Relaxed structures: CuPd(110) on YTaO4(010) (M′-fergusonite structure)

The metal film is strained to fit the substrate, and the learned potential PET-MAD placed it. DFT then relaxed the substrate's upper half and the film's two nearest planes, with the rest of the film rigid.

The interface (28 Cu, 48 O, 28 Pd, 12 Ta and 12 Y atoms), relaxed in r2SCAN+rVV10:
128
Lattice="-0.5716 5.0706 0 -15.8736 0 0 0 0 29.6961" pbc="T T F"
O -13.16 1.443 5.5
O -7.869 1.443 5.5
O -2.578 1.443 5.5
O -11.222 3.627 5.5
O -5.931 3.627 5.5
O -0.64 3.627 5.5
Y -14.551 0 6.436
Y -9.26 0 6.436
Y -3.968 0 6.436
Ta -12.191 2.535 6.614
Ta -6.9 2.535 6.614
Ta -1.609 2.535 6.614
O -10.799 1.318 7.355
O -5.508 1.318 7.355
O -0.216 1.318 7.355
O -13.583 3.753 7.354
O -8.292 3.753 7.354
O -3.001 3.753 7.354
O -13.427 1.368 8.156
O -8.136 1.368 8.156
O -2.845 1.368 8.156
O -16.246 3.702 8.155
O -10.955 3.702 8.155
O -5.663 3.702 8.155
Ta -14.837 2.535 8.85
Ta -9.545 2.535 8.85
Ta -4.254 2.535 8.85
Y -11.905 0 9.198
Y -6.614 0 9.198
Y -1.323 0 9.198
O -15.499 1.277 10.042
O -10.208 1.277 10.042
O -4.917 1.277 10.042
O -14.174 3.793 10.042
O -8.883 3.793 10.042
O -3.592 3.793 10.042
O -12.854 1.272 10.951
O -7.569 1.271 10.971
O -2.28 1.274 11.007
O -11.522 3.801 10.969
O -6.224 3.795 10.964
O -0.943 3.795 11.01
Y -9.264 0.003 11.786
Y -15.112 5.069 11.789
Y -4.535 5.06 11.797
Ta -12.189 2.526 12.148
Ta -6.898 2.538 12.154
Ta -1.604 2.53 12.2
O -16.026 1.383 12.845
O -10.742 1.401 12.844
O -5.455 1.385 12.835
O -13.648 3.647 12.82
O -8.335 3.693 12.828
O -3.046 3.683 12.881
O -13.395 1.264 13.592
O -8.122 1.322 13.645
O -10.967 3.781 13.64
O -5.692 3.755 13.627
O -2.816 1.321 13.712
O -16.256 3.73 13.72
Ta -14.797 2.501 14.283
Ta -4.275 2.53 14.316
Ta -9.549 2.555 14.293
Y -11.885 0.021 14.725
Y -6.62 0.001 14.66
Y -1.904 5.038 14.769
O -15.604 1.337 15.472
O -10.454 1.504 15.513
O -5.229 1.475 15.499
O -13.723 3.438 15.477
O -8.627 3.636 15.474
O -3.479 3.667 15.535
Cu -12.972 3.121 17.408
Cu -15.213 1.305 17.473
Pd -12.823 0.635 17.636
Cu -10.709 2.078 17.622
Cu -3.953 3.488 17.624
Pd -15.337 3.827 17.62
Pd -3.676 0.948 17.743
Pd -6.12 2.174 17.656
Pd -8.554 3.487 17.71
Pd -10.977 4.638 17.672
Pd -1.87 4.814 17.734
Cu -8.295 0.937 17.789
Cu -1.534 2.304 17.761
Cu -6.396 4.72 17.788
Cu -14.109 2.22 19.496
Cu -11.562 0.626 19.841
Cu -7.312 2.861 19.837
Pd -11.936 3.149 19.818
Cu -0.633 3.666 19.843
Cu -2.516 0.1 19.907
Pd -7.064 0.324 19.925
Pd -0.327 1.141 19.906
Cu -4.935 1.454 19.883
Pd -9.478 1.813 19.888
Pd -2.803 2.621 19.895
Pd -5.183 3.986 19.869
Cu -9.794 4.324 19.888
Pd -14.344 4.743 19.976
Pd -10.417 0.009 22.05
Cu -14.993 0.371 22.05
Pd -3.696 0.733 22.05
Cu -8.272 1.095 22.05
Pd -12.848 1.458 22.05
Cu -1.55 1.82 22.05
Pd -6.127 2.182 22.05
Cu -10.703 2.544 22.05
Pd -15.279 2.906 22.05
Cu -3.981 3.268 22.05
Pd -8.558 3.631 22.05
Cu -13.134 3.993 22.05
Pd -1.836 4.355 22.05
Cu -6.412 4.717 22.05
Cu -2.48 0.009 24.148
Pd -7.056 0.371 24.148
Cu -11.632 0.733 24.148
Pd -0.335 1.095 24.148
Cu -4.911 1.458 24.148
Pd -9.487 1.82 24.148
Cu -14.063 2.182 24.148
Pd -2.766 2.544 24.148
Cu -7.342 2.906 24.148
Pd -11.918 3.268 24.148
Cu -0.621 3.631 24.148
Pd -5.197 3.993 24.148
Cu -9.773 4.355 24.148
Pd -14.349 4.717 24.148

The strained film alone (28 Cu and 28 Pd atoms), relaxed in r2SCAN+rVV10:
56
Lattice="-0.5716 5.0706 0 -15.8736 0 0 0 0 29.6961" pbc="T T F"
Pd -12.808 0.602 17.59
Cu -15.16 1.305 17.569
Cu -12.969 3.089 17.555
Pd -15.318 3.796 17.581
Cu -8.315 0.919 17.732
Pd -3.687 0.928 17.736
Cu -10.715 2.078 17.724
Pd -6.132 2.176 17.745
Cu -1.534 2.303 17.721
Pd -8.561 3.451 17.743
Cu -3.95 3.455 17.736
Pd -10.972 4.624 17.68
Cu -6.404 4.713 17.722
Pd -1.855 4.825 17.678
Cu -14.084 2.207 19.634
Cu -11.582 0.656 19.82
Cu -0.64 3.68 19.819
Cu -2.497 0.05 19.878
Pd -7.056 0.351 19.884
Pd -0.347 1.146 19.911
Cu -4.926 1.482 19.886
Pd -9.464 1.786 19.908
Pd -2.781 2.587 19.906
Cu -7.328 2.892 19.896
Pd -11.916 3.186 19.907
Pd -5.202 4.019 19.884
Cu -9.77 4.317 19.88
Pd -14.348 4.74 19.941
Pd -10.417 0.009 22.05
Cu -14.993 0.371 22.05
Pd -3.696 0.733 22.05
Cu -8.272 1.095 22.05
Pd -12.848 1.458 22.05
Cu -1.55 1.82 22.05
Pd -6.127 2.182 22.05
Cu -10.703 2.544 22.05
Pd -15.279 2.906 22.05
Cu -3.981 3.268 22.05
Pd -8.558 3.631 22.05
Cu -13.134 3.993 22.05
Pd -1.836 4.355 22.05
Cu -6.412 4.717 22.05
Cu -2.48 0.009 24.148
Pd -7.056 0.371 24.148
Cu -11.632 0.733 24.148
Pd -0.335 1.095 24.148
Cu -4.911 1.458 24.148
Pd -9.487 1.82 24.148
Cu -14.063 2.182 24.148
Pd -2.766 2.544 24.148
Cu -7.342 2.906 24.148
Pd -11.918 3.268 24.148
Cu -0.621 3.631 24.148
Pd -5.197 3.993 24.148
Cu -9.773 4.355 24.148
Pd -14.349 4.717 24.148

The substrate's slab alone (48 O, 12 Ta and 12 Y atoms), relaxed in r2SCAN+rVV10:
72
Lattice="-0.5716 5.0706 0 -15.8736 0 0 0 0 29.6961" pbc="T T F"
O -13.16 1.443 5.5
O -7.869 1.443 5.5
O -2.578 1.443 5.5
O -11.222 3.627 5.5
O -5.931 3.627 5.5
O -0.64 3.627 5.5
Y -14.551 0 6.436
Y -9.26 0 6.436
Y -3.968 0 6.436
Ta -12.191 2.535 6.614
Ta -6.9 2.535 6.614
Ta -1.609 2.535 6.614
O -10.799 1.318 7.355
O -5.508 1.318 7.355
O -0.216 1.318 7.355
O -13.583 3.753 7.354
O -8.292 3.753 7.354
O -3.001 3.753 7.354
O -13.427 1.368 8.156
O -8.136 1.368 8.156
O -2.845 1.368 8.156
O -16.246 3.702 8.155
O -10.955 3.702 8.155
O -5.663 3.702 8.155
Ta -14.837 2.535 8.85
Ta -9.545 2.535 8.85
Ta -4.254 2.535 8.85
Y -11.905 0 9.198
Y -6.614 0 9.198
Y -1.323 0 9.198
O -15.499 1.277 10.042
O -10.208 1.277 10.042
O -4.917 1.277 10.042
O -14.174 3.793 10.042
O -8.883 3.793 10.042
O -3.592 3.793 10.042
O -12.872 1.274 10.966
O -7.581 1.274 10.966
O -2.29 1.274 10.966
O -11.511 3.797 10.966
O -6.22 3.797 10.966
O -0.928 3.797 10.966
Y -14.551 0 11.794
Y -9.26 0 11.794
Y -3.969 0 11.794
Ta -12.191 2.535 12.148
Ta -6.9 2.535 12.148
Ta -1.609 2.535 12.148
O -10.779 1.368 12.835
O -5.488 1.368 12.835
O -0.197 1.368 12.835
O -13.603 3.702 12.835
O -8.312 3.702 12.835
O -3.021 3.702 12.835
O -13.442 1.32 13.648
O -8.151 1.32 13.648
O -2.86 1.32 13.648
O -16.232 3.75 13.648
O -10.941 3.75 13.648
O -5.649 3.75 13.648
Ta -14.837 2.535 14.384
Ta -9.546 2.535 14.384
Ta -4.255 2.535 14.384
Y -11.906 0 14.562
Y -6.615 0 14.562
Y -1.323 0 14.562
O -15.806 1.441 15.496
O -10.514 1.441 15.496
O -5.223 1.441 15.496
O -13.869 3.628 15.496
O -8.578 3.628 15.496
O -3.286 3.628 15.496

The strained film alone (28 Cu and 28 Pd atoms), relaxed in r2SCAN+rVV10:
56
Lattice="-0.5716 5.0706 0 -15.8736 0 0 0 0 29.6961" pbc="T T F"
Cu -15.002 0.181 17.597
Pd -3.704 0.543 17.607
Cu -8.28 0.905 17.597
Pd -12.857 1.267 17.607
Cu -1.559 1.63 17.597
Pd -6.135 1.992 17.607
Cu -10.711 2.354 17.597
Pd -15.288 2.716 17.607
Cu -3.99 3.078 17.597
Pd -8.566 3.44 17.607
Cu -13.142 3.803 17.597
Pd -1.845 4.165 17.607
Cu -6.421 4.527 17.597
Pd -10.997 4.889 17.607
Pd -7.065 0.179 19.778
Cu -11.641 0.542 19.767
Pd -0.344 0.903 19.778
Cu -4.92 1.266 19.767
Pd -9.496 1.628 19.778
Cu -14.072 1.99 19.767
Pd -2.775 2.352 19.778
Cu -7.351 2.715 19.767
Pd -11.927 3.076 19.778
Cu -0.63 3.439 19.767
Pd -5.206 3.801 19.778
Cu -9.782 4.163 19.767
Pd -14.358 4.525 19.778
Cu -3.061 4.888 19.767
Cu -15.001 0.179 21.952
Pd -3.704 0.541 21.952
Cu -8.28 0.903 21.952
Pd -12.856 1.265 21.952
Cu -1.559 1.627 21.952
Pd -6.135 1.989 21.952
Cu -10.711 2.352 21.952
Pd -15.287 2.714 21.952
Cu -3.99 3.076 21.952
Pd -8.566 3.438 21.952
Cu -13.142 3.8 21.952
Pd -1.845 4.163 21.952
Cu -6.421 4.525 21.952
Pd -10.997 4.887 21.952
Pd -7.065 0.179 24.049
Cu -11.641 0.541 24.05
Pd -0.343 0.903 24.049
Cu -4.919 1.265 24.05
Pd -9.496 1.627 24.049
Cu -14.072 1.989 24.05
Pd -2.774 2.352 24.049
Cu -7.35 2.714 24.05
Pd -11.927 3.076 24.049
Cu -0.629 3.438 24.05
Pd -5.205 3.8 24.049
Cu -9.781 4.162 24.05
Pd -14.357 4.525 24.049
Cu -3.06 4.887 24.05
